Relaxed point defects in Zr5BN4 (I4/m)

Each is one defect in a periodic cell, named by the atoms that it adds and removes. Nearby atoms may have rearranged, and its site needn't be the most stable one. Unless it was free, the lattice is the bulk crystal's, which may come from another functional.

Nb in place of one Zr atom (B8N32NbZr39), relaxed in r2SCAN:
80
Lattice="-7.3602 7.3602 0 7.3602 0 9.2579 14.7204 14.7204 18.5157" pbc="T T T"
Nb 0 0 0
B -3.68 3.68 0
N -1.463 4.428 2.317
Zr -5.145 8.086 2.295
Zr 1.462 2.948 4.627
B 3.68 3.68 4.629
N 0.752 5.141 4.634
N -2.22 6.608 4.634
Zr -2.948 8.822 4.631
Zr 0 7.36 4.652
N 4.437 1.462 6.947
Zr 3.68 3.68 6.945
N 2.923 5.899 6.947
N -1.463 11.788 6.941
Zr 0.726 5.145 6.963
B 0 7.36 6.987
Zr 2.215 8.086 6.963
Zr -0.726 9.575 6.963
N 6.611 2.206 9.258
Zr 5.9 4.411 9.258
Zr 2.932 5.902 9.258
N 5.144 6.599 9.258
Zr 7.36 7.36 9.258
N 2.206 8.109 9.258
Zr 4.411 8.821 9.258
Zr 1.458 10.292 9.258
B 3.68 11.04 9.258
N 0.761 12.505 9.258
N 8.822 2.923 11.569
Zr 8.09 5.147 11.572
Zr 5.147 6.631 11.572
B 7.36 7.36 11.58
N 4.428 8.823 11.575
Zr 6.631 9.574 11.572
Zr 3.68 11.04 11.571
N 5.899 11.797 11.569
N 2.933 13.258 11.575
Zr 2.214 15.45 11.572
Zr 10.308 5.899 13.889
N 9.58 8.112 13.892
N 6.608 9.58 13.892
Zr 8.822 10.308 13.889
B 11.04 11.04 13.887
Zr 5.899 11.773 13.884
N 8.112 12.501 13.881
N 5.141 13.968 13.881
Zr 4.412 16.182 13.884
Zr 12.507 6.631 16.202
N 11.788 8.823 16.198
N 8.822 10.283 16.205
Zr 11.04 11.04 16.203
Zr 8.09 12.507 16.202
N 10.293 13.258 16.198
B 7.36 14.72 16.194
Zr 9.574 15.45 16.202
Zr 6.631 16.934 16.202
N 5.899 19.157 16.205
N 13.96 9.576 18.516
Zr 13.263 11.789 18.516
Zr 10.309 13.26 18.516
N 12.514 13.972 18.516
N 9.576 15.481 18.516
Zr 11.789 16.178 18.516
Zr 8.821 17.669 18.516
N 8.109 19.874 18.516
N 16.183 10.293 20.833
Zr 15.446 12.506 20.811
Zr 12.506 13.994 20.811
B 14.72 14.72 20.787
N 11.797 16.182 20.827
Zr 13.994 16.935 20.811
Zr 11.04 18.401 20.829
N 10.283 20.619 20.827
Zr 17.668 13.259 23.142
Zr 14.72 14.72 23.122
N 16.94 15.473 23.139
N 13.968 16.94 23.139
Zr 13.259 19.133 23.147
Zr 19.866 13.994 25.478
N 16.183 17.653 25.456

Nb in place of one B atom (B7N32NbZr40), relaxed in r2SCAN:
80
Lattice="-7.3602 7.3602 0 7.3602 0 9.2579 14.7204 14.7204 18.5157" pbc="T T T"
Zr -4.788 8.019 2.164
N -1.485 4.538 2.31
Zr 1.448 2.885 4.572
B 3.659 3.652 4.614
N 0.743 5.119 4.624
N -2.212 6.607 4.635
Zr 0.013 7.352 4.633
Zr -2.931 8.821 4.637
N 4.424 1.445 6.926
Zr 3.649 3.667 6.93
Zr 0.728 5.125 6.927
N 2.917 5.884 6.924
Zr 2.226 8.091 6.939
Zr -0.741 9.57 6.94
N -1.478 11.771 6.938
B 0.001 7.351 6.961
N 6.554 2.263 9.171
Zr 5.878 4.45 9.195
Zr 2.941 5.878 9.216
N 2.296 8.103 9.182
Zr 4.475 8.843 9.211
Zr 7.363 0.021 9.268
N 5.152 6.614 9.261
Zr 1.473 10.282 9.304
N 0.757 12.489 9.282
Zr 0.028 14.724 9.29
N 8.777 2.856 11.55
Zr 8.099 5.135 11.576
Zr 5.208 6.608 11.574
B 7.388 7.364 11.587
N 4.548 8.864 11.563
Zr 6.649 9.582 11.575
Zr 3.71 11.056 11.568
N 5.907 11.809 11.578
N 2.964 13.268 11.575
Zr 2.23 15.436 11.58
Zr 10.3 5.877 13.891
N 9.583 8.098 13.884
N 6.619 9.561 13.889
Zr 8.818 10.302 13.894
B 11.036 11.039 13.884
Zr 5.876 11.729 13.9
N 8.112 12.444 13.94
N 5.099 13.928 13.939
Zr 4.429 16.19 13.887
Zr 7.267 14.507 14.125
Zr 12.473 6.605 16.241
N 11.799 8.816 16.187
N 8.824 10.268 16.203
Zr 11.046 11.039 16.201
N 10.29 13.248 16.209
Zr 9.579 15.437 16.204
Zr 6.637 16.938 16.198
N 5.902 19.145 16.198
Zr 8.113 12.453 16.259
B 7.349 14.684 16.286
N 13.99 9.587 18.514
B 11.048 11.036 18.513
Zr 13.27 11.79 18.509
Zr 10.31 13.242 18.521
N 12.505 13.976 18.518
N 9.571 15.463 18.519
Zr 11.718 16.172 18.465
Zr 8.808 17.668 18.508
N 8.114 19.873 18.516
Zr 13.656 17.172 20.644
N 16.176 10.332 20.832
Zr 15.439 12.552 20.843
Zr 12.53 14.014 20.84
N 11.692 16.196 20.805
Zr 10.961 18.441 20.822
N 10.347 20.582 20.81
Nb 14.988 15.324 21.182
N 16.942 15.438 23.138
N 13.941 16.903 23.116
Zr 17.665 13.266 23.159
Zr 13.258 19.14 23.159
Zr 19.863 13.968 25.448
N 16.168 17.624 25.443
B 18.385 18.399 27.756

Nb in place of one N atom (B8N31NbZr40), relaxed in r2SCAN:
80
Lattice="-7.3602 7.3602 0 7.3602 0 9.2579 14.7204 14.7204 18.5157" pbc="T T T"
Zr -5.157 8.091 2.338
N -1.585 4.385 2.365
B 3.671 3.678 4.621
N -2.242 6.615 4.613
Zr -2.932 8.837 4.61
Zr 1.465 2.907 4.668
N 0.758 5.141 4.806
N 4.455 1.5 6.907
Zr 3.719 3.702 6.936
N 2.943 5.895 6.94
B 0.03 7.371 6.936
Zr 2.233 8.085 6.92
Zr -0.719 9.595 6.922
N -1.454 11.804 6.934
Zr 0.743 5.137 6.961
N 2.267 8.043 9.245
Zr 1.38 10.039 9.247
N 6.58 2.204 9.264
B 3.709 3.708 9.254
Zr 5.926 4.442 9.274
Zr 2.965 5.908 9.26
N 5.119 6.642 9.254
Zr 4.383 8.854 9.262
B 3.52 11.168 9.257
Nb 1.499 12.559 9.829
B 7.363 7.276 11.54
Zr 2.21 15.353 11.511
Zr 5.115 6.634 11.568
N 4.418 8.828 11.563
Zr 6.627 9.565 11.559
Zr 3.631 11.064 11.576
N 5.879 11.778 11.568
N 2.899 13.223 11.597
N 8.78 2.838 11.667
Zr 7.831 4.968 11.951
Zr 10.31 5.895 13.905
Zr 7.361 7.382 13.874
N 9.568 8.094 13.853
N 6.598 9.579 13.87
Zr 8.805 10.284 13.864
B 11.006 11.021 13.891
Zr 5.903 11.772 13.867
N 8.108 12.491 13.878
N 5.124 13.957 13.876
Zr 7.323 14.709 13.888
Zr 4.388 16.164 13.876
N 10.334 13.322 16.04
Zr 9.557 15.532 16.137
Zr 12.51 6.636 16.211
N 11.775 8.836 16.193
N 8.823 10.242 16.156
Zr 10.991 11.034 16.199
Zr 8.104 12.495 16.184
B 7.365 14.746 16.177
Zr 6.587 16.953 16.182
N 5.891 19.161 16.206
Zr 10.632 13.597 18.155
N 9.625 15.62 18.444
Zr 14.646 7.5 18.461
N 13.944 9.61 18.508
Zr 13.246 11.772 18.502
N 12.685 14.01 18.518
Zr 11.826 16.254 18.494
Zr 8.834 17.671 18.512
N 8.117 19.857 18.527
Zr 7.375 22.033 18.516
N 16.167 10.27 20.815
Zr 15.44 12.491 20.818
Zr 12.514 13.985 20.817
B 14.717 14.692 20.834
N 11.763 16.17 20.824
Zr 11.024 18.382 20.831
N 10.279 20.605 20.82
Zr 13.957 16.895 20.861
Zr 17.643 13.255 23.124
N 16.94 15.469 23.126
N 13.932 16.92 23.157
Zr 13.188 19.103 23.213
Zr 19.933 14.031 25.379
N 16.179 17.671 25.47
